Relaxed crystal structures

LiHgPS4 (I-4), relaxed in r2SCAN:
{"group": "I-4", "cell": {"a": 5.952, "c": 9.345}, "sites": [["Li", "2a", 0, 0, 0], ["Hg", "2b", 0, 0, 0.5], ["P", "2c", 0, 0.5, 0.25], ["S", "8g", 0.2012, 0.2807, 0.1396]]}

LiAlGeS4 (I-4), relaxed in r2SCAN:
{"group": "I-4", "cell": {"a": 5.556, "c": 9.741}, "sites": [["Li", "2a", 0, 0, 0], ["Al", "2c", 0, 0.5, 0.25], ["Ge", "2b", 0, 0, 0.5], ["S", "8g", 0.2281, 0.2351, 0.3684]]}
